Relaxed crystal structures

Bi2O3(SeO4) (P21/c), relaxed in r2SCAN+rVV10:
{"group": "P2_1/c", "cell": {"a": 9.25, "b": 12.978, "c": 4.721, "beta": 109.36}, "sites": [["Bi", "4e", 0.0515, 0.1371, 0.1686], ["Bi", "4e", 0.2607, 0.6231, 1.0035], ["Se", "4e", 0.3634, 0.1203, 0.84], ["O", "4e", 0.0005, 0.6995, 0.7578], ["O", "4e", 0.1809, 0.6348, 0.3778], ["O", "4e", 0.0804, 0.5132, 0.802], ["O", "4e", 0.2511, 0.1926, 0.5559], ["O", "4e", 0.2669, 0.0816, 1.0567], ["O", "4e", 0.412, 0.017, 0.688], ["O", "4e", 0.4833, 0.6855, 0.4878]]}

BiSbO3(SeO4) (P-3), relaxed in r2SCAN+rVV10:
{"group": "P-3", "cell": {"a": 5.28, "c": 12.482}, "sites": [["Sb", "2d", "1/3", "2/3", 0.0001], ["Bi", "2c", 0, 0, 0.2203], ["Se", "2d", "1/3", "2/3", 0.3712], ["O", "6g", 0.3755, 0.0003, 0.0881], ["O", "6g", 0.3249, 0.372, 0.3168], ["O", "2d", "1/3", "2/3", 0.4982]]}

Bi2Mn(TeO6)(SeO4)2 (P-31c), relaxed in r2SCAN+rVV10:
{"group": "P-31c", "cell": {"a": 5.1, "c": 25.372}, "sites": [["Mn", "2c", "1/3", "2/3", 0.25], ["Te", "2d", "2/3", "1/3", 0.25], ["Bi", "4e", 0, 0, 0.3581], ["Se", "4f", "1/3", "2/3", 0.4347], ["O", "12i", 0.377, -0.0045, 0.2919], ["O", "12i", 0.3408, 0.3705, 0.4075], ["O", "4f", "1/3", "2/3", 0.4971]]}

Bi2Ni(TeO6)(SeO4)2 (P-31c), relaxed in r2SCAN+rVV10:
{"group": "P-31c", "cell": {"a": 5.052, "c": 25.434}, "sites": [["Ni", "2c", "1/3", "2/3", 0.25], ["Te", "2d", "2/3", "1/3", 0.25], ["Bi", "4e", 0, 0, 0.3571], ["Se", "4f", "1/3", "2/3", 0.4343], ["O", "12i", 0.3718, -0.0085, 0.2916], ["O", "12i", 0.3445, 0.3697, 0.4071], ["O", "4f", "1/3", "2/3", 0.4966]]}

PbBi2(TeO6)(SeO4)2 (P-31c), relaxed in r2SCAN+rVV10:
{"group": "P-31c", "cell": {"a": 5.437, "c": 24.314}, "sites": [["Pb", "2c", "1/3", "2/3", 0.25], ["Te", "2d", "2/3", "1/3", 0.25], ["Bi", "4e", 0, 0, 0.3606], ["Se", "4f", "1/3", "2/3", 0.4362], ["O", "12i", 0.3847, 0.0318, 0.2956], ["O", "12i", 0.3088, 0.373, 0.4085], ["O", "4f", "1/3", "2/3", 0.5015]]}

BiRuO3(SeO4) (P-3), relaxed in r2SCAN+rVV10:
{"group": "P-3", "cell": {"a": 5.211, "c": 12.274}, "sites": [["Ru", "2d", "1/3", "2/3", 0], ["Bi", "2c", 0, 0, 0.2111], ["Se", "2d", "1/3", "2/3", 0.3677], ["O", "6g", 0.379, 0.0004, 0.0856], ["O", "6g", 0.3279, 0.3693, 0.3123], ["O", "2d", "1/3", "2/3", 0.4968]]}

Bi2VSbO6(SeO4)2 (P-31c), relaxed in r2SCAN+rVV10:
{"group": "P-31c", "cell": {"a": 5.166, "c": 24.982}, "sites": [["Bi", "4e", 0, 0, 0.1428], ["V", "2c", "1/3", "2/3", 0.25], ["Sb", "2d", "2/3", "1/3", 0.25], ["Se", "4f", "1/3", "2/3", 0.0655], ["O", "4f", "1/3", "2/3", 0.0021], ["O", "12i", 0.0143, 0.3938, 0.2069], ["O", "12i", 0.0373, 0.3685, 0.4073]]}

Bi2CrO4(SeO4)2 (C2/c), relaxed in r2SCAN+rVV10:
{"group": "C2/c", "cell": {"a": 6.646, "b": 8.169, "c": 18.74, "beta": 97.13}, "sites": [["Cr", "4e", 0, 0.4798, 0.25], ["Bi", "8f", -0.0796, -0.1708, 0.3723], ["Se", "8f", -0.0574, 0.2338, 0.4393], ["O", "8f", 0.0162, 0.5947, 0.3231], ["O", "8f", 0.2065, 0.3693, 0.2552], ["O", "8f", 0.1089, 0.2164, 0.3807], ["O", "8f", 0.338, 0.5526, 0.4448], ["O", "8f", -0.2281, 0.3692, 0.4087], ["O", "8f", 0.0524, 0.2966, 0.5185]]}

BiSbO3(SeO4) (R-3), relaxed in r2SCAN+rVV10:
{"group": "R-3", "cell": {"a": 5.275, "c": 35.597}, "sites": [["Bi", "6c", 0, 0, 0.0777], ["Sb", "6c", 0, 0, 0.3334], ["Se", "6c", 0, 0, 0.2078], ["O", "6c", 0, 0, 0.1631], ["O", "18f", 0.0001, 0.3697, 0.0305], ["O", "18f", 0.0284, 0.3945, 0.8935]]}

Bi2Mn(TeO6)(SeO4)2 (P-31c), relaxed in r2SCAN+rVV10:
{"group": "P-31c", "cell": {"a": 5.1, "c": 24.625}, "sites": [["Te", "2a", 0, 0, 0.25], ["Mn", "2d", "2/3", "1/3", 0.25], ["Bi", "4f", "1/3", "2/3", 0.3616], ["Se", "4f", "2/3", "1/3", 0.437], ["O", "12i", 0.7082, 0.6622, 0.293], ["O", "12i", 0.6952, 0.0494, 0.4089], ["O", "4f", "2/3", "1/3", 0.5015]]}

Bi2RuSbO6(SeO4)2 (P-31c), relaxed in r2SCAN+rVV10:
{"group": "P-31c", "cell": {"a": 5.232, "c": 23.798}, "sites": [["Sb", "2a", 0, 0, 0.25], ["Ru", "2d", "2/3", "1/3", 0.25], ["Bi", "4f", "1/3", "2/3", 0.3643], ["Se", "4f", "2/3", "1/3", 0.4374], ["O", "12i", 0.7, 0.6611, 0.295], ["O", "12i", 0.6993, 0.0587, 0.4089], ["O", "4f", "2/3", "1/3", 0.5043]]}
